Relaxed structures: Fd-3m Si(111) on P-3m1 CaMg2N2(0001)

7 cells of Si(111) on 9 of CaMg2N2(0001), with [3-1-2] along [11-20]; the film is strained by +4.0% and +4.0% in the plane and −1.6% along its normal. The learned potential PET-MAD placed the film on the substrate, for up to three pairs of terminations. DFT then relaxed up to 6 Å on each side of the interface, with the rest of the substrate held and the rest of the film rigid, and the same atoms of each slab alone.

The interface (Ca27H7Mg54N54Si112), relaxed in r2SCAN+rVV10:
254
Lattice="10.5694 0 0 -5.2847 9.1534 0 0 0 56" pbc="T T F"
Mg 1.762 1.019 6.577
Mg 5.285 1.019 6.577
Mg 8.808 1.019 6.577
Mg 0 4.07 6.577
Mg 3.523 4.07 6.577
Mg 7.047 4.07 6.577
Mg -1.761 7.121 6.577
Mg 1.762 7.121 6.577
Mg 5.285 7.121 6.577
N 0.001 2.035 7.169
N 3.524 2.035 7.169
N 7.047 2.035 7.169
N -1.761 5.086 7.169
N 1.762 5.086 7.169
N 5.285 5.086 7.169
N -3.522 8.137 7.169
N 0.001 8.137 7.169
N 3.524 8.137 7.169
Ca 0.007 0.004 8.771
Ca 3.53 0.004 8.771
Ca 7.053 0.004 8.771
Ca -1.755 3.055 8.771
Ca 1.768 3.055 8.771
Ca 5.291 3.055 8.771
Ca -3.517 6.106 8.771
Ca 0.007 6.106 8.771
Ca 3.53 6.106 8.771
N 1.763 1.017 10.396
N 5.286 1.017 10.396
N 8.809 1.017 10.396
N 0.001 4.068 10.396
N 3.524 4.068 10.396
N 7.047 4.068 10.396
N -1.761 7.119 10.396
N 1.763 7.119 10.396
N 5.286 7.119 10.396
Mg 0.001 2.034 10.942
Mg 3.524 2.034 10.942
Mg 7.047 2.034 10.942
Mg -1.761 5.085 10.942
Mg 1.762 5.085 10.942
Mg 5.285 5.085 10.942
Mg -3.522 8.136 10.942
Mg 0.001 8.136 10.942
Mg 3.524 8.136 10.942
Mg 1.762 1.017 12.631
Mg 5.285 1.017 12.631
Mg 8.808 1.017 12.631
Mg 0 4.068 12.631
Mg 3.523 4.068 12.631
Mg 7.046 4.068 12.631
Mg -1.762 7.119 12.631
Mg 1.762 7.119 12.631
Mg 5.285 7.119 12.631
N 0 2.034 13.189
N 3.523 2.034 13.189
N 7.046 2.034 13.189
N -1.762 5.085 13.189
N 1.762 5.085 13.189
N 5.285 5.085 13.189
N -3.523 8.136 13.189
N 0 8.136 13.189
N 3.523 8.136 13.189
Ca 0 0 14.806
Ca 3.523 0 14.806
Ca 7.046 0 14.806
Ca -1.762 3.051 14.806
Ca 1.762 3.051 14.806
Ca 5.285 3.051 14.806
Ca -3.523 6.102 14.806
Ca 0 6.102 14.806
Ca 3.523 6.102 14.806
N 1.762 1.017 16.422
N 5.285 1.017 16.422
N 8.808 1.017 16.422
N 0 4.068 16.422
N 3.523 4.068 16.422
N 7.046 4.068 16.422
N -1.762 7.119 16.422
N 1.762 7.119 16.422
N 5.285 7.119 16.422
Mg 0 2.034 16.98
Mg 3.523 2.034 16.98
Mg 7.046 2.034 16.98
Mg -1.762 5.085 16.98
Mg 1.762 5.085 16.98
Mg 5.285 5.085 16.98
Mg -3.523 8.136 16.98
Mg 0 8.136 16.98
Mg 3.523 8.136 16.98
Mg 1.774 1.006 18.681
Mg 5.277 1.015 18.68
Mg 8.801 1.019 18.702
Mg -0.006 4.076 18.695
Mg 3.53 4.055 18.696
Mg 7.046 4.056 18.687
Mg -1.746 7.125 18.673
Mg 1.731 7.136 18.659
Mg 5.302 7.123 18.692
N 0.014 2.029 19.237
N 3.521 2.048 19.237
N 7.034 2.035 19.217
N -1.77 5.089 19.208
N -3.527 8.124 19.232
N -0.001 8.141 19.186
N 1.788 5.095 19.256
N 5.267 5.097 19.302
N 3.53 8.109 19.251
Ca -3.38 6.033 20.821
Ca 3.4 6.192 20.765
Ca 7.026 0.003 20.865
Ca 0.011 0.109 20.883
Ca -1.756 3.05 20.907
Ca 1.673 2.98 20.859
Ca 5.375 2.989 20.887
Ca 0.019 6.095 20.9
Ca -1.763 9.136 20.859
N 1.773 1.015 22.309
N 5.289 0.985 22.334
N 8.826 1.029 22.305
N 0.048 4.081 22.346
N 7.029 4.074 22.307
N -1.772 7.092 22.322
N 1.82 7.111 22.32
Mg 0.017 2.047 23.134
Mg 7.058 1.996 23.118
Mg -1.742 5.091 23.148
Mg -0.026 8.103 23.133
Mg 3.321 8.304 23.241
Mg 3.547 1.754 23.273
Mg 1.642 5.162 23.319
Mg -3.33 8.242 23.284
Mg 5.583 5.051 23.475
N 3.68 3.943 23.598
N 5.25 7.262 23.588
Si 3.844 3.782 25.33
Si 4.999 7.473 25.312
Si -2.018 8.933 25.64
Si 7.019 1.053 25.681
Si -2.788 4.968 25.689
Si 0.934 6.311 25.699
Si 0.224 2.352 25.76
Si 2.567 7.998 26.213
Si 1.001 0.168 26.324
Si 4.733 1.561 26.251
Si 8.529 2.786 26.331
Si 5.501 5.363 26.349
Si -1.317 6.746 26.339
Si 1.684 4.131 26.377
Si 4.741 1.512 28.637
Si 2.525 8.023 28.615
Si 0.972 0.154 28.686
Si 8.527 2.79 28.706
Si 1.736 4.1 28.723
Si 5.492 5.391 28.704
Si -1.28 6.727 28.701
Si 9.286 0.606 29.404
Si 2.482 1.905 29.403
Si 6.255 3.222 29.409
Si -0.532 4.54 29.405
Si 3.237 5.85 29.415
Si -3.556 7.139 29.408
Si 0.244 8.48 29.367
Si 9.284 0.614 31.765
Si 2.49 1.922 31.765
Si 6.264 3.229 31.765
Si -0.53 4.537 31.765
Si 3.245 5.845 31.765
Si -3.55 7.152 31.765
Si 0.225 8.46 31.765
Si 7.02 1.05 32.495
Si 0.225 2.357 32.495
Si 4 3.665 32.495
Si -2.795 4.973 32.495
Si 0.98 6.28 32.495
Si 4.755 7.588 32.495
Si -2.04 8.895 32.495
Si 7.019 1.05 34.85
Si 0.225 2.358 34.85
Si 4 3.665 34.85
Si -2.795 4.973 34.85
Si 0.98 6.28 34.85
Si 4.755 7.588 34.85
Si -2.04 8.896 34.85
Si 0.98 0.178 35.579
Si 4.755 1.486 35.579
Si 8.53 2.793 35.579
Si 1.735 4.101 35.579
Si 5.51 5.408 35.579
Si -1.285 6.716 35.579
Si 2.49 8.024 35.579
Si 0.98 0.178 37.934
Si 4.755 1.486 37.934
Si 8.529 2.793 37.934
Si 1.735 4.101 37.934
Si 5.51 5.409 37.934
Si -1.285 6.716 37.934
Si 2.49 8.024 37.934
Si 9.285 0.614 38.664
Si 2.49 1.921 38.664
Si 6.265 3.229 38.664
Si -0.53 4.537 38.664
Si 3.245 5.844 38.664
Si -3.55 7.152 38.664
Si 0.225 8.46 38.664
Si 9.284 0.614 41.019
Si 2.49 1.922 41.019
Si 6.264 3.229 41.019
Si -0.53 4.537 41.019
Si 3.245 5.845 41.019
Si -3.55 7.152 41.019
Si 0.225 8.46 41.019
Si 7.02 1.05 41.748
Si 0.225 2.357 41.748
Si 4 3.665 41.748
Si -2.795 4.973 41.748
Si 0.98 6.28 41.748
Si 4.755 7.588 41.748
Si -2.04 8.895 41.748
Si 7.018 1.057 44.102
Si 0.223 2.364 44.102
Si 3.998 3.672 44.102
Si -2.797 4.98 44.102
Si 0.978 6.287 44.102
Si 4.753 7.595 44.102
Si -2.042 8.902 44.102
Si 0.978 0.184 44.831
Si 4.753 1.492 44.831
Si 8.528 2.8 44.831
Si 1.733 4.107 44.831
Si 5.508 5.415 44.831
Si -1.287 6.722 44.831
Si 2.488 8.03 44.831
Si 0.976 0.192 47.186
Si 4.751 1.499 47.186
Si 8.525 2.807 47.186
Si 1.731 4.114 47.186
Si 5.506 5.422 47.186
Si -1.289 6.73 47.186
Si 2.486 8.037 47.186
Si 9.28 0.628 47.885
Si 2.485 1.936 47.885
Si 6.26 3.243 47.885
Si -0.534 4.551 47.885
Si 3.24 5.859 47.885
Si -3.554 7.166 47.885
Si 0.221 8.474 47.885
H 9.282 0.63 49.381
H 2.487 1.937 49.381
H 6.262 3.245 49.381
H -0.533 4.553 49.381
H 3.242 5.86 49.381
H -3.553 7.168 49.381
H 0.222 8.476 49.381

The strained slab of Fd-3m Si(111) alone (H7Si112), relaxed in r2SCAN+rVV10:
119
Lattice="10.5694 0 0 -5.2847 9.1534 0 0 0 38.4" pbc="T T F"
Si 7.003 1.062 7.4
Si 0.208 2.369 7.399
Si 3.983 3.678 7.402
Si -2.81 4.985 7.399
Si 0.964 6.292 7.398
Si 4.739 7.6 7.402
Si -2.055 8.908 7.399
Si 0.964 0.189 7.928
Si 4.739 1.498 7.928
Si 8.513 2.804 7.928
Si 1.718 4.111 7.927
Si 5.495 5.419 7.928
Si -1.3 6.728 7.927
Si 2.474 8.034 7.927
Si 0.981 0.176 10.315
Si 4.757 1.485 10.315
Si 8.532 2.792 10.314
Si 1.736 4.099 10.314
Si 5.511 5.407 10.315
Si -1.282 6.715 10.314
Si 2.493 8.022 10.314
Si 9.284 0.612 11.037
Si 2.489 1.919 11.036
Si 6.265 3.228 11.036
Si -0.531 4.536 11.036
Si 3.243 5.842 11.036
Si -3.55 7.15 11.036
Si 0.225 8.459 11.036
Si 9.279 0.612 13.403
Si 2.485 1.919 13.403
Si 6.259 3.227 13.403
Si -0.535 4.535 13.403
Si 3.24 5.842 13.403
Si -3.555 7.15 13.403
Si 0.22 8.457 13.403
Si 7.015 1.047 14.133
Si 0.22 2.355 14.133
Si 3.995 3.663 14.133
Si -2.8 4.97 14.133
Si 0.975 6.278 14.133
Si 4.75 7.585 14.133
Si -2.045 8.893 14.133
Si 7.014 1.048 16.488
Si 0.22 2.355 16.488
Si 3.995 3.663 16.488
Si -2.8 4.971 16.488
Si 0.975 6.278 16.488
Si 4.749 7.586 16.488
Si -2.045 8.893 16.488
Si 0.975 0.176 17.218
Si 4.75 1.483 17.218
Si 8.525 2.791 17.218
Si 1.73 4.098 17.218
Si 5.505 5.406 17.218
Si -1.29 6.714 17.218
Si 2.485 8.021 17.218
Si 0.975 0.176 19.573
Si 4.749 1.484 19.573
Si 8.524 2.791 19.573
Si 1.73 4.099 19.573
Si 5.504 5.406 19.573
Si -1.29 6.714 19.573
Si 2.484 8.022 19.573
Si 9.28 0.612 20.302
Si 2.485 1.919 20.302
Si 6.26 3.227 20.302
Si -0.535 4.534 20.302
Si 3.24 5.842 20.302
Si -3.555 7.15 20.302
Si 0.22 8.457 20.302
Si 9.279 0.612 22.657
Si 2.485 1.919 22.657
Si 6.259 3.227 22.657
Si -0.535 4.535 22.657
Si 3.24 5.842 22.657
Si -3.555 7.15 22.657
Si 0.22 8.457 22.657
Si 7.015 1.047 23.387
Si 0.22 2.355 23.387
Si 3.995 3.663 23.387
Si -2.8 4.97 23.387
Si 0.975 6.278 23.387
Si 4.75 7.585 23.387
Si -2.045 8.893 23.387
Si 7.013 1.054 25.74
Si 0.218 2.362 25.74
Si 3.993 3.67 25.74
Si -2.802 4.977 25.74
Si 0.973 6.285 25.74
Si 4.748 7.593 25.74
Si -2.047 8.9 25.74
Si 0.973 0.182 26.47
Si 4.748 1.49 26.47
Si 8.523 2.797 26.47
Si 1.728 4.105 26.47
Si 5.503 5.412 26.47
Si -1.292 6.72 26.47
Si 2.483 8.028 26.47
Si 0.971 0.189 28.824
Si 4.746 1.497 28.824
Si 8.52 2.804 28.824
Si 1.726 4.112 28.824
Si 5.501 5.42 28.824
Si -1.294 6.727 28.824
Si 2.481 8.035 28.824
Si 9.275 0.626 29.523
Si 2.48 1.933 29.523
Si 6.255 3.241 29.523
Si -0.539 4.549 29.523
Si 3.235 5.856 29.523
Si -3.559 7.164 29.523
Si 0.215 8.472 29.523
H 9.276 0.627 31.019
H 2.482 1.935 31.019
H 6.256 3.243 31.019
H -0.538 4.55 31.019
H 3.237 5.858 31.019
H -3.558 7.166 31.019
H 0.217 8.473 31.019
